Relaxed surfaces of CdZn2MgP4 (P21)

Miller indices refer to the conventional cell with roughly a = 5.5 Å, b = 7.3 Å, c = 7.5 Å, beta = 89.9°. A slab's termination, or an adsorbate's site, needn't be the most stable one. Unless it was free, the lattice is the bulk crystal's, which may come from another functional.

A (001) slab (4 Cd, 4 Mg, 16 P and 8 Zn atoms), relaxed in r2SCAN:
32
Lattice="5.4853 0 0 0 7.3447 0 0 0 27.9367" pbc="T T F"
Cd 2.951 0.854 7.478
P 3.549 3.212 7.614
P 4.827 6.513 7.777
Zn 0.052 4.385 7.987
P 0.89 0.265 8.874
P 2.089 3.937 9.112
Zn 2.942 6.181 9.405
Mg 5.113 2.288 9.584
Mg 0.122 6.251 10.866
Zn 2.516 2.675 11.158
P 3.466 0.421 11.341
P 4.697 3.963 11.444
P 1.935 6.879 12.668
P 0.64 2.994 12.815
Zn 5.286 0.731 13.069
Cd 2.882 4.603 13.213
Cd 2.66 0.93 14.724
Zn 0.256 4.403 14.867
P 4.902 6.666 15.121
P 3.607 3.207 15.268
P 0.845 0.291 16.493
P 2.077 4.093 16.596
Zn 3.026 6.348 16.779
Mg 5.42 2.579 17.071
Mg 0.429 5.96 18.353
Zn 2.601 2.509 18.532
P 3.453 0.264 18.824
P 4.652 3.937 19.062
Zn 0.005 0.712 19.949
P 0.715 2.84 20.159
P 1.993 6.884 20.323
Cd 2.591 4.527 20.459

A (001) slab (4 Cd, 4 Mg, 16 P and 8 Zn atoms), relaxed in r2SCAN:
32
Lattice="5.4853 0 0 0 7.3447 0 0 0 27.9655" pbc="T T F"
Mg 5.39 6.134 7.514
P 4.72 3.812 7.563
P 3.492 0.403 7.658
Zn 2.749 2.529 7.912
P 1.921 6.808 8.894
P 0.653 2.995 9.052
Zn 5.243 0.794 9.399
Cd 3.072 4.681 9.488
Cd 2.611 0.857 10.98
Zn 0.299 4.368 11.086
P 4.86 6.598 11.398
P 3.596 3.132 11.494
P 0.824 0.209 12.755
P 2.1 4.015 12.856
Zn 2.937 6.289 13.072
Mg 5.432 2.522 13.217
Mg 0.091 6.194 14.749
Zn 2.586 2.617 14.893
P 3.423 0.343 15.11
P 4.699 3.881 15.21
P 1.927 6.804 16.472
P 0.663 2.926 16.567
Zn 5.224 0.695 16.88
Cd 2.912 4.53 16.986
Cd 2.451 1.009 18.478
Zn 0.28 4.467 18.566
P 4.87 6.667 18.914
P 3.602 3.136 19.072
Zn 2.775 6.201 20.054
P 2.031 4.075 20.308
P 0.803 0.14 20.402
Mg 0.134 2.462 20.451

A (102) slab (8 Cd, 8 Mg, 32 P and 16 Zn atoms), relaxed in r2SCAN:
64
Lattice="7.3447 0 0 0 13.2831 0 0 0 25.6919" pbc="T T F"
P 0.149 3.034 7.208
P 3.049 9.667 7.18
Cd 0.866 0.646 7.454
Zn 0.924 10.357 7.645
Zn 2.545 7.425 7.7
Mg 2.429 3.789 7.875
Zn 4.486 11.377 7.887
P 3.233 0.048 7.978
P 0.396 6.718 8.156
P 6.805 8.608 8.303
P 6.734 12.001 8.304
P 4.025 1.943 8.649
Mg 6.232 4.725 8.563
P 3.911 5.718 8.67
Zn 6.359 1.925 9.02
Cd 4.473 8.509 9.216
Cd 0.899 9.161 10.397
P 0.162 11.72 10.356
Mg 2.695 12.47 10.368
Zn 2.584 2.526 10.502
Zn 0.652 6.044 10.538
P 2.938 5.211 10.6
P 0.344 2.096 11.102
P 6.751 4.081 11.257
P 3.129 8.727 11.42
Mg 6.164 0.079 11.781
P 3.966 10.712 11.802
P 3.825 1.018 11.884
P 6.566 7.552 11.865
Zn 4.309 6.709 12.111
Zn 6.249 10.123 12.054
Cd 4.479 3.571 12.263
Cd 0.807 4.621 13.429
Zn 0.637 1.483 13.581
Zn 2.576 11.352 13.638
P 2.894 0.639 13.827
P 0.152 7.173 13.808
Mg 2.492 8.113 13.911
P 0.293 10.763 13.89
P 6.801 12.748 14.272
P 3.079 4.11 14.435
P 4.016 6.096 14.59
P 6.611 2.98 15.092
Zn 4.324 2.148 15.154
Zn 6.257 5.666 15.19
Mg 6.367 9.005 15.324
P 3.834 9.755 15.336
Cd 4.571 12.314 15.295
Cd 0.8 12.966 16.476
Zn 2.687 6.267 16.672
P 0.239 2.473 17.022
P 0.353 6.249 17.043
Mg 2.56 3.466 17.128
P 3.061 9.474 17.388
P 3.132 12.867 17.389
P 4.068 1.474 17.536
P 6.905 8.143 17.714
Mg 6.101 4.403 17.817
Zn 0.814 10.098 17.804
Zn 6.217 0.767 17.992
Zn 4.596 11.118 18.046
Cd 4.539 7.545 18.238
P 3.821 5.157 18.484
P 6.722 11.808 18.512

A (100) slab (4 Cd, 4 Mg, 16 P and 8 Zn atoms), relaxed in r2SCAN with the first 16 atoms held:
32
Lattice="7.3447 0 0 0 7.5168 0 0 0 24.2379" pbc="T T F"
P 6.823 2.473 9.92
P 4.032 6.444 10.063
Zn 2.64 0.946 10.574
Cd 0.879 4.517 10.639
Cd 4.552 3.041 10.843
Zn 6.312 6.613 10.909
P 0.36 1.114 11.419
P 3.151 5.085 11.563
P 3.906 1.29 12.675
P 6.6 4.932 12.857
Zn 0.673 2.889 13.268
Mg 2.521 6.82 13.395
Mg 6.193 0.752 13.573
Zn 4.345 4.683 13.7
P 2.928 2.64 14.111
P 0.234 6.282 14.293
P 3.864 1.253 6.911
P 6.585 4.817 7.211
Zn 0.796 3.281 8.024
Mg 2.512 7.024 8.013
Mg 5.887 0.681 8.246
Zn 4.591 4.447 8.38
P 2.998 2.542 8.502
P 0.17 6.236 8.667
P 6.864 2.442 15.562
P 3.97 6.438 15.642
Zn 2.389 0.848 15.846
Cd 1.091 4.492 16.076
Zn 6.239 7.03 16.155
Cd 4.645 3.327 16.363
P 0.402 1.047 17.064
P 3.197 5.136 17.298
